Relaxed point defects in Zn2VGaN4 (Pbca)

Each is one defect in a periodic cell, named by the atoms that it adds and removes. Nearby atoms may have rearranged, and its site needn't be the most stable one. Unless it was free, the lattice is the bulk crystal's, which may come from another functional.

C in place of one N atom (CGa16N63V16Zn32, charge +1), relaxed in r2SCAN:
128
Lattice="0 0 -10.4324 0 -11.0443 0 -12.8788 0 0" pbc="T T T"
N -11.175 -6.477 -9.61
N -8.126 -0.951 -9.621
V -4.807 -10.129 -9.46
Ga -3.223 -7.353 -9.458
V -1.63 -4.609 -9.46
N -9.576 -3.667 -9.456
Ga -3.221 -1.837 -9.461
Zn -1.652 -10.172 -9.424
N -12.755 -9.285 -9.356
C -9.759 -9.216 -9.43
Zn -6.384 -7.388 -9.422
Zn -4.805 -4.644 -9.412
N -6.588 -3.754 -9.356
Zn -0.071 -1.878 -9.421
N -11.23 -0.862 -9.356
N -8.088 -6.319 -9.343
N -6.277 -9.314 -8.894
N -1.675 -6.35 -8.903
N -0.157 -3.8 -8.905
N -4.77 -0.826 -8.904
V -11.299 -10.153 -8.785
Zn -8.07 -10.157 -8.837
N -3.307 -9.19 -8.807
Zn -12.801 -7.37 -8.827
Ga -9.638 -7.354 -8.781
Zn -11.23 -4.641 -8.834
V -8.06 -4.585 -8.802
N -3.142 -3.671 -8.807
Ga -9.665 -1.826 -8.815
Zn -6.504 -1.841 -8.831
N -4.762 -6.491 -8.659
N -1.69 -0.969 -8.66
N -11.213 -10.067 -6.97
N -8.118 -4.526 -6.995
V -4.816 -6.431 -6.853
N -9.571 -1.828 -6.852
V -1.628 -0.913 -6.855
Zn -6.387 -9.172 -6.793
Ga -3.226 -9.206 -6.849
N -9.742 -7.324 -6.817
Zn -1.641 -6.396 -6.807
Ga -3.216 -3.69 -6.849
Zn -0.065 -3.655 -6.821
Zn -4.795 -0.876 -6.802
N -8.12 -10.183 -6.728
N -12.72 -7.249 -6.748
N -11.2 -4.665 -6.743
N -6.593 -1.728 -6.743
N -1.684 -10.213 -6.299
N -6.286 -7.247 -6.298
N -4.768 -4.687 -6.298
N -0.161 -1.735 -6.302
Zn -12.837 -9.171 -6.222
Ga -9.687 -9.173 -6.207
N -3.306 -7.369 -6.201
V -11.26 -6.412 -6.186
Zn -8.074 -6.368 -6.225
Ga -9.651 -3.663 -6.19
Zn -6.494 -3.653 -6.218
N -3.138 -1.852 -6.202
Zn -11.246 -0.865 -6.234
V -8.064 -0.902 -6.199
N -4.761 -10.073 -6.051
N -1.681 -4.553 -6.042
N -11.212 -6.484 -4.381
N -8.126 -0.974 -4.396
Zn -1.652 -10.174 -4.205
V -4.819 -10.127 -4.245
N -9.752 -9.186 -4.246
Zn -6.385 -7.373 -4.211
Ga -3.228 -7.358 -4.243
Zn -4.802 -4.651 -4.202
V -1.626 -4.609 -4.238
N -9.576 -3.667 -4.233
Zn -0.065 -1.858 -4.216
Ga -3.221 -1.842 -4.247
N -12.74 -9.307 -4.142
N -8.115 -6.347 -4.131
N -6.596 -3.786 -4.133
N -11.214 -0.833 -4.146
Zn -8.09 -10.161 -3.668
N -6.292 -9.304 -3.71
N -1.68 -6.355 -3.681
N -0.158 -3.781 -3.687
N -4.773 -0.834 -3.698
V -11.263 -10.128 -3.599
N -3.311 -9.194 -3.59
Zn -12.826 -7.388 -3.614
Ga -9.671 -7.352 -3.593
Zn -11.24 -4.641 -3.634
V -8.066 -4.603 -3.58
N -3.142 -3.677 -3.59
Zn -6.498 -1.862 -3.634
Ga -9.671 -1.83 -3.591
N -4.762 -6.494 -3.432
N -1.69 -0.973 -3.442
N -11.218 -10.084 -1.803
N -8.125 -4.553 -1.773
N -8.117 -10.231 -1.578
Zn -6.397 -9.195 -1.615
Ga -3.228 -9.205 -1.634
N -9.749 -7.371 -1.642
V -4.826 -6.441 -1.629
Zn -1.645 -6.398 -1.586
Ga -3.227 -3.692 -1.632
Zn -0.068 -3.661 -1.606
N -9.589 -1.848 -1.634
Zn -4.807 -0.875 -1.598
V -1.635 -0.918 -1.638
N -12.731 -7.266 -1.522
N -11.214 -4.692 -1.534
N -6.597 -1.743 -1.533
N -1.681 -10.216 -1.086
N -6.298 -7.278 -1.078
N -4.778 -4.698 -1.078
N -0.171 -1.742 -1.085
Zn -12.828 -9.183 -1.014
Ga -9.674 -9.224 -0.978
N -3.311 -7.369 -0.984
V -11.251 -6.437 -0.982
Zn -8.095 -6.403 -1.013
Ga -9.662 -3.686 -0.982
Zn -6.506 -3.661 -1.008
N -3.152 -1.851 -0.988
Zn -11.251 -0.871 -1.01
V -8.071 -0.914 -1.006
N -4.763 -10.073 -0.834
N -1.689 -4.553 -0.833

C in place of one N atom (CGa16N63V16Zn32, atomic moments summing to 0.7 μB), loosely relaxed in r2SCAN:
128
Lattice="0 0 -10.4324 0 -11.0443 0 -12.8788 0 0" pbc="T T T"
N -11.171 -6.489 -9.593
N -8.122 -0.949 -9.603
V -4.811 -10.129 -9.469
Ga -3.218 -7.356 -9.467
V -1.622 -4.612 -9.467
Ga -3.22 -1.838 -9.468
Zn -1.648 -10.172 -9.432
C -9.772 -9.212 -9.431
Zn -6.375 -7.383 -9.433
Zn -4.798 -4.645 -9.422
N -9.57 -3.67 -9.446
Zn -0.071 -1.883 -9.433
N -12.745 -9.295 -9.348
N -8.087 -6.327 -9.339
N -6.585 -3.765 -9.346
N -11.225 -0.873 -9.348
N -6.275 -9.308 -8.901
N -1.669 -6.356 -8.912
N -0.15 -3.804 -8.914
N -4.765 -0.828 -8.911
V -11.307 -10.172 -8.766
Zn -8.066 -10.158 -8.831
N -3.304 -9.193 -8.815
Zn -12.799 -7.381 -8.817
Ga -9.627 -7.352 -8.766
Zn -11.223 -4.649 -8.825
V -8.052 -4.591 -8.79
N -3.135 -3.673 -8.813
Zn -6.502 -1.851 -8.821
Ga -9.659 -1.831 -8.802
N -4.753 -6.49 -8.663
N -1.686 -0.97 -8.667
N -11.212 -10.08 -6.958
N -8.115 -4.538 -6.983
Ga -3.221 -9.21 -6.857
V -4.813 -6.433 -6.857
Ga -3.214 -3.691 -6.855
V -1.625 -0.914 -6.859
Zn -6.382 -9.171 -6.811
N -9.741 -7.341 -6.804
Zn -1.638 -6.397 -6.816
Zn -0.06 -3.656 -6.828
N -9.567 -1.84 -6.84
Zn -4.792 -0.875 -6.812
N -8.118 -10.189 -6.729
N -12.719 -7.252 -6.736
N -11.202 -4.673 -6.733
N -6.592 -1.727 -6.737
N -1.676 -10.213 -6.305
N -6.282 -7.249 -6.304
N -4.766 -4.687 -6.303
N -0.159 -1.735 -6.31
Zn -12.827 -9.172 -6.209
Ga -9.683 -9.191 -6.194
N -3.302 -7.372 -6.208
V -11.258 -6.422 -6.174
Zn -8.074 -6.378 -6.219
Ga -9.65 -3.677 -6.182
Zn -6.495 -3.651 -6.213
N -3.136 -1.853 -6.208
Zn -11.237 -0.876 -6.223
V -8.06 -0.907 -6.188
N -4.758 -10.074 -6.06
N -1.678 -4.554 -6.054
N -11.206 -6.487 -4.369
N -8.119 -0.976 -4.386
V -4.816 -10.13 -4.254
Ga -3.219 -1.839 -4.251
Zn -1.646 -10.174 -4.207
N -9.747 -9.191 -4.233
Zn -6.378 -7.382 -4.216
Ga -3.219 -7.357 -4.249
Zn -4.795 -4.651 -4.206
V -1.621 -4.61 -4.247
N -9.571 -3.671 -4.225
Zn -0.063 -1.866 -4.219
N -12.734 -9.309 -4.13
N -8.109 -6.353 -4.127
N -6.59 -3.79 -4.127
N -11.209 -0.842 -4.137
N -6.283 -9.309 -3.711
N -1.671 -6.356 -3.691
N -0.154 -3.789 -3.698
N -4.769 -0.835 -3.702
Zn -8.085 -10.165 -3.65
V -11.261 -10.134 -3.591
N -3.306 -9.194 -3.599
Zn -12.818 -7.393 -3.596
Ga -9.664 -7.357 -3.585
Zn -11.234 -4.645 -3.618
V -8.06 -4.608 -3.574
N -3.136 -3.675 -3.597
Zn -6.497 -1.869 -3.613
Ga -9.662 -1.833 -3.58
N -1.685 -0.974 -3.452
N -4.756 -6.494 -3.445
N -11.21 -10.091 -1.795
N -8.123 -4.555 -1.769
N -8.104 -10.23 -1.567
Zn -6.384 -9.184 -1.622
Ga -3.223 -9.211 -1.643
N -9.743 -7.375 -1.632
V -4.82 -6.441 -1.64
Zn -1.64 -6.4 -1.594
Ga -3.221 -3.694 -1.639
Zn -0.061 -3.66 -1.612
N -9.577 -1.852 -1.623
Zn -4.8 -0.877 -1.604
V -1.628 -0.92 -1.646
N -12.725 -7.266 -1.509
N -11.208 -4.695 -1.522
N -6.593 -1.742 -1.524
N -1.677 -10.217 -1.094
N -6.289 -7.266 -1.09
N -4.77 -4.696 -1.085
N -0.164 -1.741 -1.095
Zn -12.816 -9.189 -1.003
Ga -9.663 -9.232 -0.979
N -3.305 -7.374 -0.992
V -11.248 -6.444 -0.967
Zn -8.09 -6.402 -1.006
Ga -9.659 -3.689 -0.97
Zn -6.503 -3.663 -0.999
N -3.144 -1.855 -0.993
Zn -11.242 -0.877 -1.002
V -8.061 -0.913 -0.99
N -4.76 -10.077 -0.842
N -1.682 -4.555 -0.84
